Relaxed surfaces of BaPb2S3 (Immm)

Miller indices refer to the conventional cell with roughly a = 4.3 Å, b = 12.9 Å, c = 6.1 Å. A slab's termination, or an adsorbate's site, needn't be the most stable one. Unless it was free, the lattice is the bulk crystal's, which may come from another functional.

A (130) slab (5 Ba, 10 Pb and 15 S atoms), relaxed in r2SCAN+rVV10:
30
Lattice="6.1044 0 0 -3.0522 9.1371 0 0 0 28.1526" pbc="T T F"
Ba 0 6.085 7.868
S 0 2.936 7.982
S 3.052 0.023 8.13
Pb 0 0.12 8.129
Pb 3.052 3.018 8.131
S 3.052 5.975 8.096
S 3.052 3.049 10.887
Pb 3.052 6.07 10.9
Pb 0 9.11 10.939
S 3.052 9.091 10.888
Ba 0 3.074 11.05
S 0 6.177 11.026
S 3.052 5.999 14.002
Pb 0 6.107 13.963
Ba 0 0 14.076
S 3.052 0 14.076
Pb 3.052 3.03 14.19
S 0 3.139 14.15
S 3.052 2.96 17.127
Ba 3.052 6.063 17.103
Pb 3.052 0.027 17.213
S 0 0.046 17.265
Pb 0 3.067 17.253
S 0 6.088 17.266
Pb 0 6.119 20.022
Pb 3.052 9.018 20.023
S 0 9.114 20.022
S 0 3.162 20.057
S 3.052 6.201 20.171
Ba 3.052 3.053 20.285

A (001) slab (5 Ba, 10 Pb and 15 S atoms), relaxed in r2SCAN+rVV10:
30
Lattice="4.2988 0 0 0 12.9471 0 0 0 28.0088" pbc="T T F"
Ba 0 0 7.837
S 2.149 6.474 7.947
S 2.149 2.248 8.02
S 2.149 10.699 8.02
Pb 0 4.385 8.071
Pb 0 8.562 8.071
Pb 2.149 2.108 10.839
Pb 2.149 10.839 10.839
S 0 0 10.859
S 0 4.213 10.868
S 0 8.734 10.868
Ba 2.149 6.474 10.973
Ba 0 0 14.004
S 2.149 2.291 14.004
Pb 0 4.264 14.004
S 2.149 6.474 14.004
Pb 0 8.683 14.004
S 2.149 10.656 14.004
Ba 2.149 6.474 17.035
S 0 0 17.15
S 0 4.213 17.14
S 0 8.734 17.14
Pb 2.149 2.108 17.17
Pb 2.149 10.839 17.17
Pb 0 4.385 19.938
Pb 0 8.562 19.938
S 2.149 2.248 19.989
S 2.149 10.699 19.989
S 2.149 6.474 20.062
Ba 0 0 20.172

A (110) slab (4 Ba, 8 Pb and 12 S atoms), relaxed in r2SCAN+rVV10:
24
Lattice="6.1044 0 0 -3.0522 6.821 0 0 0 30.7582" pbc="T T F"
S 0 2.799 8.027
Pb 3.052 2.588 8.137
Ba 3.052 6.765 9.015
S 3.052 0.181 9.266
Pb 0 3.843 10.489
S 3.052 3.959 10.495
S 0 1.341 11.795
Pb 3.052 1.256 11.983
Ba 3.052 5.419 13.275
S 0 5.584 13.479
S 3.052 2.654 14.723
Pb 0 2.715 14.77
Pb 3.052 0.042 15.989
S 0 0.103 16.035
S 0 3.994 17.28
Ba 3.052 4.16 17.484
Pb 0 1.501 18.775
S 3.052 1.416 18.963
S 3.052 5.62 20.263
Pb 0 5.735 20.269
S 0 2.576 21.493
Ba 3.052 2.813 21.743
Pb 0 0.169 22.621
S 0 6.78 22.731

A (011) slab (6 Ba, 12 Pb and 18 S atoms), relaxed in r2SCAN+rVV10 with the first 18 atoms held:
36
Lattice="7.4728 0 0 -2.473 8.2343 0 0 0 32.3643" pbc="T T F"
S 4.881 1.466 12.553
S 3.644 5.583 12.553
Pb 2.499 2.995 13.421
Pb 1.263 7.112 13.421
S 1.247 0.374 14.342
S 0.01 4.492 14.342
Pb 6.23 1.871 15.263
Pb 4.994 5.988 15.263
S 3.849 3.4 16.132
S 2.612 7.517 16.132
Ba 2.493 0.749 17.103
Ba 1.257 4.866 17.103
S -0.099 2.215 18.075
S -1.335 6.332 18.075
Pb 4.992 3.744 18.943
Pb 3.756 7.861 18.943
S 3.74 1.123 19.864
S 2.503 5.24 19.864
Pb -0.336 2.165 8.171
S 4.991 3.499 8.849
S 3.643 8.023 8.894
Pb 3.891 1.151 9.85
Pb 2.51 5.358 9.948
S 1.238 2.728 10.522
S 0.277 6.694 10.827
Ba -2.363 8.232 11.523
Ba 6.222 4.139 11.551
Pb 1.272 2.677 20.76
Pb 0.02 6.669 20.782
S -1.249 4.185 21.524
S -2.348 8.183 21.759
Ba 5.052 1.542 22.548
Ba 3.641 5.542 22.669
S 2.413 2.815 23.424
S 1.16 7.208 23.43
Pb 1.546 0.414 24.097
